Relaxed structures: I4/mmm NbPd3(101) on R-3m RbYS2(10-14)

2 cells of NbPd3(101) on 1 of RbYS2(10-14), with [010] along [1-210]; the film is strained by +3.9% and +0.5% in the plane and −1.9% along its normal. The learned potential PET-MAD placed the film on the substrate, for up to three pairs of terminations. DFT then relaxed up to 6 Å on each side of the interface, with the rest of the substrate held and the rest of the film rigid, and the same atoms of each slab alone.

The interface (8 Nb, 24 Pd, 7 Rb, 14 S and 7 Y atoms), relaxed in r2SCAN+rVV10:
60
Lattice="4.0475 0 0 0 8.9362 0 0 0 46.08" pbc="T T F"
S 2.026 0.532 6.62
Rb 0.006 6.787 6.579
S 2.025 4.167 7.044
Y 4.047 2.256 7.055
S 0.001 2.355 9.694
Y 2.023 4.265 9.803
Rb 2.026 8.656 9.795
S 0 6.103 10.016
S 2.024 4.202 12.583
Rb 0 1.603 12.807
Y 0 6.071 12.807
S 2.024 7.941 13.031
S 0 6.035 15.571
Rb 2.024 3.437 15.795
Y 2.024 7.905 15.795
S 0 0.838 16.019
S 2.024 7.868 18.559
Y 0 0.802 18.782
Rb 0 5.27 18.782
S 2.024 2.671 19.006
S 0.006 0.782 21.538
Y 2.03 2.644 21.74
Rb 2.03 7.12 21.828
S 0.007 4.51 21.996
S 2.037 2.557 24.54
Rb 0.015 0.076 24.7
Y 0.013 4.469 24.753
S 2.038 6.348 25.181
Nb 2.041 2.347 27.057
Nb 0.019 6.671 27.073
Pd 0.018 3.96 27.64
Pd 2.043 8.477 27.714
Pd 0.019 1.305 28.461
Pd 2.042 5.758 28.53
Pd 2.043 3.185 29.474
Pd 0.02 7.677 29.477
Nb 2.043 0.539 30.278
Nb 0.019 5.032 30.317
Pd 0.019 2.387 31.131
Pd 2.043 6.865 31.14
Pd 2.043 4.219 31.996
Pd 0.02 8.686 31.998
Pd 2.043 1.552 32.829
Pd 0.02 6.021 32.829
Nb 0.019 3.365 33.696
Nb 2.043 7.833 33.696
Pd 0.019 0.716 34.564
Pd 2.043 5.184 34.564
Pd 2.042 2.538 35.39
Pd 0.018 7.006 35.39
Pd 0.02 4.326 36.208
Pd 2.043 8.794 36.208
Nb 0.017 1.711 37.186
Nb 2.041 6.179 37.186
Pd 2.043 3.565 37.935
Pd 0.02 8.033 37.935
Pd 2.045 0.884 38.774
Pd 0.021 5.352 38.774
Pd 0.018 2.645 39.502
Pd 2.042 7.113 39.502

The slab of R-3m RbYS2(10-14) alone (7 Rb, 14 S and 7 Y atoms), relaxed in r2SCAN+rVV10:
28
Lattice="4.0475 0 0 0 8.9362 0 0 0 32" pbc="T T F"
S 2.026 0.532 6.823
Rb 0.006 6.787 6.782
S 2.025 4.167 7.247
Y 4.047 2.256 7.258
S 0.001 2.355 9.897
Y 2.023 4.265 10.006
Rb 2.026 8.656 9.998
S 0 6.103 10.219
S 2.024 4.202 12.787
Rb 0 1.603 13.01
Y 0 6.071 13.01
S 2.024 7.941 13.234
S 0 6.035 15.774
Rb 2.024 3.437 15.998
Y 2.024 7.905 15.998
S 0 0.838 16.222
S 2.024 7.868 18.762
Y 0 0.802 18.985
Rb 0 5.27 18.985
S 2.024 2.671 19.209
S 0.002 0.764 21.776
Y 2.021 2.604 21.988
Rb 2.026 7.144 21.985
S 4.047 4.514 22.097
S 2.024 2.707 24.745
Y 0.007 4.617 24.733
Rb 0.01 0.085 25.218
S 2.027 6.344 25.16

The strained slab of I4/mmm NbPd3(101) alone (8 Nb and 24 Pd atoms), relaxed in r2SCAN+rVV10:
32
Lattice="4.0475 0 0 0 8.9362 0 0 0 25.6" pbc="T T F"
Nb 2.043 2.304 6.615
Nb 0.019 6.772 6.615
Pd 0.019 4.003 7.124
Pd 2.043 8.471 7.124
Pd 0.019 1.326 7.999
Pd 2.043 5.794 7.999
Pd 2.043 3.219 8.942
Pd 0.02 7.687 8.942
Nb 2.043 0.579 9.774
Nb 0.02 5.047 9.774
Pd 0.02 2.425 10.616
Pd 2.043 6.893 10.616
Pd 2.043 4.245 11.469
Pd 0.02 8.713 11.469
Pd 2.044 1.584 12.304
Pd 0.02 6.052 12.304
Nb 0.019 3.397 13.171
Nb 2.043 7.865 13.171
Pd 0.02 0.747 14.039
Pd 2.043 5.215 14.039
Pd 2.042 2.569 14.865
Pd 0.019 7.037 14.865
Pd 0.02 4.357 15.683
Pd 2.044 8.825 15.683
Nb 0.017 1.742 16.661
Nb 2.041 6.211 16.661
Pd 2.044 3.596 17.41
Pd 0.02 8.064 17.41
Pd 2.045 0.915 18.249
Pd 0.022 5.383 18.249
Pd 0.018 2.676 18.977
Pd 2.042 7.145 18.977

The interface (8 Nb, 24 Pd, 7 Rb, 14 S and 7 Y atoms), relaxed in r2SCAN+rVV10:
60
Lattice="4.0475 0 0 0 8.9362 0 0 0 46.08" pbc="T T F"
S 2.026 0.532 6.629
Rb 0.006 6.787 6.588
Y 4.047 2.256 7.064
S 2.025 4.167 7.053
S 0.001 2.355 9.703
Y 2.023 4.265 9.811
Rb 2.026 8.656 9.804
S 0 6.103 10.025
S 2.024 4.202 12.592
Rb 0 1.603 12.816
Y 0 6.071 12.816
S 2.024 7.941 13.04
S 0 6.035 15.58
Rb 2.024 3.437 15.804
Y 2.024 7.905 15.804
S 0 0.838 16.027
S 2.024 7.868 18.568
Y 0 0.802 18.791
Rb 0 5.27 18.791
S 2.024 2.671 19.015
S 0.011 0.768 21.512
Y 2.035 2.651 21.764
Rb 2.024 7.075 21.824
S 0.014 4.505 22.083
S 2.025 2.466 24.485
Rb 3.833 8.887 24.533
Y 0.071 4.293 24.892
S 2.02 6.164 25.177
Pd 2.499 2.654 26.836
Pd 0.554 7.24 26.91
Nb 2.473 5.522 27.694
Nb 0.519 1.057 27.844
Pd 0.452 3.775 28.383
Pd 2.581 8.232 28.473
Pd 2.53 1.933 29.395
Pd 0.498 6.384 29.407
Pd 0.525 0.098 30.239
Pd 2.513 4.566 30.203
Nb 0.503 2.741 31.092
Nb 2.546 7.176 31.099
Pd 2.539 0.869 31.939
Pd 0.505 5.335 31.932
Pd 2.534 3.517 32.772
Pd 0.51 7.985 32.772
Pd 0.509 1.724 33.621
Pd 2.533 6.192 33.621
Nb 0.509 4.379 34.488
Nb 2.533 8.847 34.488
Pd 2.534 2.514 35.357
Pd 0.51 6.982 35.357
Pd 0.507 0.722 36.163
Pd 2.531 5.191 36.163
Pd 0.51 3.404 36.986
Pd 2.534 7.872 36.986
Nb 2.535 1.537 37.952
Nb 0.511 6.005 37.952
Pd 2.532 4.205 38.686
Pd 0.509 8.674 38.686
Pd 0.505 2.369 39.501
Pd 2.529 6.838 39.501

The strained slab of I4/mmm NbPd3(101) alone (8 Nb and 24 Pd atoms), relaxed in r2SCAN+rVV10:
32
Lattice="4.0475 0 0 0 8.9362 0 0 0 25.92" pbc="T T F"
Pd 2.552 2.782 6.665
Pd 0.528 7.252 6.665
Nb 0.528 1.068 7.578
Nb 2.552 5.536 7.578
Pd 0.528 3.786 8.188
Pd 2.552 8.254 8.189
Pd 2.552 1.919 9.18
Pd 0.528 6.387 9.179
Pd 0.528 0.096 9.997
Pd 2.552 4.564 9.997
Nb 0.528 2.73 10.873
Nb 2.552 7.198 10.873
Pd 2.552 0.871 11.718
Pd 0.528 5.34 11.718
Pd 2.553 3.524 12.55
Pd 0.529 7.992 12.55
Pd 0.528 1.731 13.399
Pd 2.552 6.199 13.399
Nb 0.527 4.386 14.266
Nb 2.551 8.854 14.266
Pd 2.553 2.521 15.135
Pd 0.529 6.989 15.135
Pd 0.526 0.73 15.941
Pd 2.55 5.198 15.941
Pd 0.529 3.411 16.764
Pd 2.553 7.879 16.764
Nb 2.553 1.544 17.73
Nb 0.53 6.013 17.73
Pd 2.551 4.213 18.464
Pd 0.527 8.681 18.464
Pd 0.524 2.377 19.279
Pd 2.548 6.845 19.279

The interface (8 Nb, 24 Pd, 7 Rb, 14 S and 7 Y atoms), relaxed in r2SCAN+rVV10:
60
Lattice="4.0475 0 0 0 8.9362 0 0 0 46.08" pbc="T T F"
S 2.026 0.532 6.613
Rb 0.006 6.787 6.571
Y 4.047 2.256 7.047
S 2.025 4.167 7.037
S 0.001 2.355 9.686
Y 2.023 4.265 9.795
Rb 2.026 8.656 9.788
S 0 6.103 10.009
S 2.024 4.202 12.576
Rb 0 1.603 12.8
Y 0 6.071 12.8
S 2.024 7.941 13.024
S 0 6.035 15.564
Rb 2.024 3.437 15.788
Y 2.024 7.905 15.788
S 0 0.838 16.011
S 2.024 7.868 18.551
Y 0 0.802 18.775
Rb 0 5.27 18.775
S 2.024 2.671 18.999
S 0.001 0.773 21.519
Y 2.024 2.64 21.728
Rb 2.024 7.113 21.856
S 0.001 4.513 22.045
S 2.025 2.514 24.448
Rb 0.002 0.015 24.719
Y 0.001 4.334 24.823
S 2.025 6.27 25.197
Pd 2.024 2.14 26.833
Pd 0 6.498 26.846
Pd 0 3.903 27.728
Pd 2.023 8.457 27.677
Nb 0 1.282 28.419
Nb 2.024 5.753 28.387
Pd 2.024 3.108 29.378
Pd 0 7.564 29.361
Pd 2.024 0.398 30.223
Pd 0 4.891 30.232
Pd 0 2.226 31.015
Pd 2.023 6.683 31.006
Nb 2.024 4.081 31.868
Nb 0 8.547 31.86
Pd 2.023 1.462 32.75
Pd 0 5.93 32.75
Pd 0.001 3.259 33.602
Pd 2.024 7.727 33.602
Pd 0 0.584 34.451
Pd 2.024 5.052 34.451
Nb 2.023 2.444 35.269
Nb 4.046 6.912 35.269
Pd 0 4.251 36.165
Pd 2.024 8.719 36.165
Pd 4.045 1.602 36.99
Pd 2.022 6.07 36.99
Pd 2.023 3.465 37.97
Pd 0 7.933 37.97
Nb 2.022 0.818 38.569
Nb 4.046 5.286 38.569
Pd 4.044 2.422 39.515
Pd 2.02 6.89 39.515

The strained slab of I4/mmm NbPd3(101) alone (8 Nb and 24 Pd atoms), relaxed in r2SCAN+rVV10:
32
Lattice="4.0475 0 0 0 8.9362 0 0 0 25.92" pbc="T T F"
Pd 2.021 2.07 6.644
Pd 4.044 6.537 6.644
Pd 4.045 3.934 7.456
Pd 2.021 8.402 7.456
Nb 4.046 1.278 8.198
Nb 2.022 5.746 8.198
Pd 2.022 3.117 9.147
Pd 4.045 7.585 9.147
Pd 2.022 0.426 9.979
Pd 4.045 4.894 9.979
Pd 4.046 2.229 10.778
Pd 2.022 6.697 10.778
Nb 2.022 4.097 11.643
Nb 4.046 8.565 11.643
Pd 2.022 1.474 12.513
Pd 4.046 5.942 12.513
Pd 4.046 3.27 13.364
Pd 2.023 7.738 13.364
Pd 4.046 0.596 14.213
Pd 2.022 5.064 14.213
Nb 2.021 2.456 15.032
Nb 4.045 6.924 15.032
Pd 4.046 4.263 15.927
Pd 2.022 8.731 15.927
Pd 4.044 1.614 16.752
Pd 2.02 6.082 16.752
Pd 2.022 3.477 17.733
Pd 4.046 7.945 17.733
Nb 2.02 0.83 18.332
Nb 4.044 5.298 18.332
Pd 4.042 2.434 19.278
Pd 2.019 6.902 19.278
